Relaxed structures: P63/mmc V2AlC(0001) on Fm-3m PbS(100)

15 cells of V2AlC(0001) on 6 of PbS(100), with [11-20] along [011]; the film is strained by +1.1% and −2.7% in the plane and +0.5% along its normal. The learned potential PET-MAD placed the film on the substrate, for up to three pairs of terminations. DFT then relaxed up to 6 Å on each side of the interface, with the rest of the substrate held and the rest of the film rigid, and the same atoms of each slab alone.

The interface (30 Al, 30 C, 48 Pb, 48 S and 60 V atoms), relaxed in r2SCAN+rVV10:
216
Lattice="-8.4066 0 0 -4.2033 -12.6099 0 0 0 48" pbc="T T F"
Pb -10.504 -10.506 6.726
Pb -6.301 -10.506 6.726
Pb -10.504 -6.303 6.726
Pb -6.301 -6.303 6.726
Pb -6.3 -2.099 6.726
Pb -2.097 -2.099 6.726
S -12.604 -12.602 6.772
S -8.401 -12.602 6.772
S -8.4 -8.399 6.772
S -4.197 -8.399 6.772
S -8.4 -4.196 6.772
S -4.197 -4.196 6.772
S -10.503 -10.511 9.503
S -6.3 -10.511 9.503
Pb -8.404 -8.409 9.547
Pb -4.201 -8.409 9.547
S -10.503 -6.308 9.503
S -6.3 -6.308 9.503
Pb -8.404 -4.206 9.547
Pb -4.201 -4.206 9.547
S -6.3 -2.105 9.503
S -2.096 -2.105 9.503
Pb -8.404 -0.003 9.547
Pb -4.201 -0.003 9.547
Pb -10.508 -10.508 12.656
Pb -6.305 -10.508 12.656
S -8.407 -8.407 12.656
S -4.203 -8.407 12.656
Pb -6.305 -6.305 12.656
Pb -2.102 -6.305 12.656
S -8.407 -4.203 12.656
S -4.203 -4.203 12.656
Pb -6.305 -2.102 12.656
Pb -2.102 -2.102 12.656
S -4.203 0 12.656
S 0 0 12.656
S -10.508 -10.508 15.628
S -6.305 -10.508 15.628
Pb -8.407 -8.407 15.628
Pb -4.203 -8.407 15.628
S -6.305 -6.305 15.628
S -2.102 -6.305 15.628
Pb -8.407 -4.203 15.628
Pb -4.203 -4.203 15.628
S -6.305 -2.102 15.628
S -2.102 -2.102 15.628
Pb -4.203 0 15.628
Pb 0 0 15.628
Pb -10.508 -10.508 18.601
Pb -6.305 -10.508 18.601
S -8.407 -8.407 18.601
S -4.203 -8.407 18.601
Pb -6.305 -6.305 18.601
Pb -2.102 -6.305 18.601
S -8.407 -4.203 18.601
S -4.203 -4.203 18.601
Pb -6.305 -2.102 18.601
Pb -2.102 -2.102 18.601
S -4.203 0 18.601
S 0 0 18.601
S -10.508 -10.508 21.573
S -6.305 -10.508 21.573
Pb -8.407 -8.407 21.573
Pb -4.203 -8.407 21.573
S -6.305 -6.305 21.573
S -2.102 -6.305 21.573
Pb -8.407 -4.203 21.573
Pb -4.203 -4.203 21.573
S -6.305 -2.102 21.573
S -2.102 -2.102 21.573
Pb -4.203 0 21.573
Pb 0 0 21.573
S -4.208 -12.559 24.449
Pb -10.482 -10.624 24.399
Pb -6.258 -10.441 24.407
S -8.416 -8.363 24.446
Pb -10.475 -6.281 24.42
Pb -6.292 -6.34 24.387
S -8.457 -4.225 24.436
S -4.213 -4.154 24.438
Pb -6.281 -2.104 24.44
S -4.254 -0.02 24.449
S -4.256 -8.411 24.47
Pb -2.091 -2.163 24.454
Pb -10.871 -9.042 27.523
Pb -6.602 -11.521 27.59
Pb -6.436 -6.149 27.744
Pb -9.73 -6.096 27.776
Pb -2.13 -2.044 27.811
Pb -5.441 -1.944 27.794
S -3.904 -11.652 28.512
S -9.341 -11.627 28.515
S -8.087 -8.786 28.497
S -5.104 -8.742 28.492
S -3.881 -4.751 28.478
S -7.925 -3.594 28.5
V -10.819 -10.66 30.166
V -8.049 -10.546 30.164
V -5.193 -10.531 30.163
V -9.436 -8.019 30.211
V -6.617 -8.023 30.183
V -3.805 -8.04 30.247
V -8.03 -5.395 30.158
V -3.818 -3.021 30.193
V -2.411 -0.512 30.25
V -5.172 -5.464 30.298
V -2.486 -5.466 30.275
V -6.622 -2.955 30.292
V -0.999 -2.975 30.26
V -8.034 -0.473 30.276
V -5.211 -0.488 30.297
C -8.008 -12.236 31.348
C -5.224 -12.236 31.343
C -9.422 -9.699 31.309
C -6.622 -9.677 31.314
C -3.812 -9.698 31.316
C -8.035 -7.154 31.293
C -5.203 -7.166 31.347
C -10.826 -12.245 31.375
C -2.417 -7.153 31.361
C -9.425 -4.647 31.351
C -6.621 -4.644 31.362
C -8.026 -2.156 31.4
C -5.196 -2.145 31.399
C -2.42 -2.139 31.371
C -3.82 -4.643 31.45
V -6.614 -11.355 32.426
V -10.815 -8.858 32.445
V -6.641 -6.334 32.445
V -9.413 -11.362 32.46
V -3.825 -11.358 32.459
V -8.012 -8.842 32.451
V -5.225 -8.845 32.464
V -9.412 -6.318 32.46
V -3.813 -6.346 32.514
V -8.026 -3.827 32.519
V -5.227 -3.801 32.515
V -2.402 -3.792 32.507
V -6.619 -1.289 32.504
V -3.806 -1.292 32.503
V -1.015 -1.297 32.509
Al -10.823 -10.502 34.645
Al -8.021 -10.502 34.645
Al -5.219 -10.502 34.645
Al -9.422 -7.98 34.645
Al -6.62 -7.98 34.645
Al -3.818 -7.98 34.645
Al -8.021 -5.458 34.645
Al -5.219 -5.458 34.645
Al -2.417 -5.458 34.645
Al -6.62 -2.936 34.645
Al -3.818 -2.936 34.645
Al -1.016 -2.936 34.645
Al -8.021 -0.414 34.645
Al -5.219 -0.414 34.645
Al -2.417 -0.414 34.645
V -9.42 -11.361 36.799
V -6.617 -11.361 36.799
V -3.815 -11.361 36.799
V -10.821 -8.839 36.799
V -8.019 -8.839 36.799
V -5.216 -8.839 36.799
V -9.42 -6.317 36.799
V -6.617 -6.317 36.799
V -3.815 -6.317 36.799
V -8.019 -3.795 36.799
V -5.216 -3.795 36.799
V -2.414 -3.795 36.799
V -6.617 -1.273 36.799
V -3.815 -1.273 36.799
V -1.013 -1.273 36.799
C -10.821 -12.205 37.943
C -8.019 -12.205 37.943
C -5.217 -12.205 37.943
C -9.42 -9.683 37.943
C -6.618 -9.683 37.943
C -3.816 -9.683 37.943
C -8.019 -7.161 37.943
C -5.217 -7.161 37.943
C -2.414 -7.161 37.943
C -9.42 -4.639 37.943
C -6.618 -4.639 37.943
C -3.816 -4.639 37.943
C -8.019 -2.117 37.943
C -5.217 -2.117 37.943
C -2.414 -2.117 37.943
V -10.82 -10.528 39.072
V -8.018 -10.528 39.072
V -5.216 -10.528 39.072
V -9.419 -8.006 39.072
V -6.617 -8.006 39.072
V -3.815 -8.006 39.072
V -8.018 -5.484 39.072
V -5.216 -5.484 39.072
V -2.414 -5.484 39.072
V -6.617 -2.962 39.072
V -3.815 -2.962 39.072
V -1.012 -2.962 39.072
V -8.018 -0.44 39.072
V -5.216 -0.44 39.072
V -2.414 -0.44 39.072
Al -9.417 -11.375 41.28
Al -6.615 -11.375 41.28
Al -3.813 -11.375 41.28
Al -10.818 -8.853 41.28
Al -8.016 -8.853 41.28
Al -5.214 -8.853 41.28
Al -9.417 -6.331 41.28
Al -6.615 -6.331 41.28
Al -3.813 -6.331 41.28
Al -8.016 -3.809 41.28
Al -5.214 -3.809 41.28
Al -2.412 -3.809 41.28
Al -6.615 -1.287 41.28
Al -3.813 -1.287 41.28
Al -1.01 -1.287 41.28

The strained slab of P63/mmc V2AlC(0001) alone (30 Al, 30 C and 60 V atoms), relaxed in r2SCAN+rVV10:
120
Lattice="-8.4066 0 0 -4.2033 -12.6099 0 0 0 25.6" pbc="T T F"
V -10.823 -10.559 7.286
V -8.021 -10.559 7.285
V -5.219 -10.559 7.286
V -9.422 -8.037 7.286
V -6.62 -8.036 7.286
V -3.818 -8.037 7.286
V -8.021 -5.515 7.285
V -5.219 -5.515 7.285
V -2.416 -5.515 7.286
V -6.62 -2.993 7.285
V -3.817 -2.993 7.285
V -1.016 -2.993 7.285
V -8.021 -0.471 7.285
V -5.219 -0.471 7.285
V -2.417 -0.471 7.285
C -10.825 -12.232 8.343
C -8.023 -12.232 8.343
C -5.221 -12.232 8.343
C -9.424 -9.71 8.343
C -6.622 -9.709 8.343
C -3.82 -9.71 8.343
C -8.023 -7.188 8.343
C -5.22 -7.188 8.343
C -2.418 -7.187 8.343
C -9.424 -4.665 8.343
C -6.622 -4.665 8.343
C -3.819 -4.666 8.343
C -8.023 -2.144 8.343
C -5.22 -2.143 8.343
C -2.418 -2.143 8.343
V -9.424 -11.384 9.505
V -6.622 -11.384 9.505
V -3.82 -11.384 9.505
V -10.825 -8.862 9.505
V -8.023 -8.862 9.505
V -5.221 -8.862 9.505
V -9.424 -6.34 9.504
V -6.622 -6.34 9.505
V -3.82 -6.34 9.504
V -8.023 -3.818 9.505
V -5.221 -3.818 9.504
V -2.419 -3.818 9.505
V -6.622 -1.296 9.504
V -3.82 -1.296 9.505
V -1.018 -1.296 9.505
Al -10.826 -10.514 11.676
Al -8.024 -10.514 11.676
Al -5.222 -10.514 11.676
Al -9.425 -7.993 11.676
Al -6.623 -7.993 11.676
Al -3.821 -7.993 11.676
Al -8.024 -5.471 11.676
Al -5.222 -5.471 11.676
Al -2.42 -5.471 11.676
Al -6.623 -2.949 11.676
Al -3.821 -2.949 11.676
Al -1.018 -2.949 11.676
Al -8.024 -0.427 11.676
Al -5.222 -0.427 11.676
Al -2.42 -0.427 11.676
V -9.423 -11.373 13.831
V -6.62 -11.373 13.831
V -3.818 -11.373 13.831
V -10.824 -8.851 13.831
V -8.021 -8.851 13.831
V -5.219 -8.851 13.831
V -9.423 -6.329 13.831
V -6.62 -6.329 13.831
V -3.818 -6.329 13.831
V -8.021 -3.807 13.831
V -5.219 -3.807 13.831
V -2.417 -3.807 13.831
V -6.62 -1.285 13.831
V -3.818 -1.285 13.831
V -1.016 -1.285 13.831
C -10.824 -12.217 14.974
C -8.022 -12.217 14.974
C -5.22 -12.217 14.974
C -9.423 -9.695 14.974
C -6.621 -9.695 14.974
C -3.818 -9.695 14.974
C -8.022 -7.173 14.974
C -5.22 -7.173 14.974
C -2.417 -7.173 14.974
C -9.423 -4.651 14.974
C -6.621 -4.651 14.974
C -3.818 -4.651 14.974
C -8.022 -2.129 14.974
C -5.22 -2.129 14.974
C -2.417 -2.129 14.974
V -10.823 -10.54 16.103
V -8.021 -10.54 16.103
V -5.219 -10.54 16.103
V -9.422 -8.018 16.103
V -6.62 -8.018 16.103
V -3.818 -8.018 16.103
V -8.021 -5.496 16.103
V -5.219 -5.496 16.103
V -2.417 -5.496 16.103
V -6.62 -2.974 16.103
V -3.818 -2.974 16.103
V -1.015 -2.974 16.103
V -8.021 -0.452 16.103
V -5.219 -0.452 16.103
V -2.417 -0.452 16.103
Al -9.42 -11.387 18.311
Al -6.618 -11.387 18.311
Al -3.816 -11.387 18.311
Al -10.821 -8.866 18.311
Al -8.019 -8.866 18.311
Al -5.217 -8.866 18.311
Al -9.42 -6.343 18.311
Al -6.618 -6.343 18.311
Al -3.816 -6.343 18.311
Al -8.019 -3.822 18.311
Al -5.217 -3.822 18.311
Al -2.414 -3.822 18.311
Al -6.618 -1.3 18.311
Al -3.816 -1.3 18.311
Al -1.013 -1.3 18.311
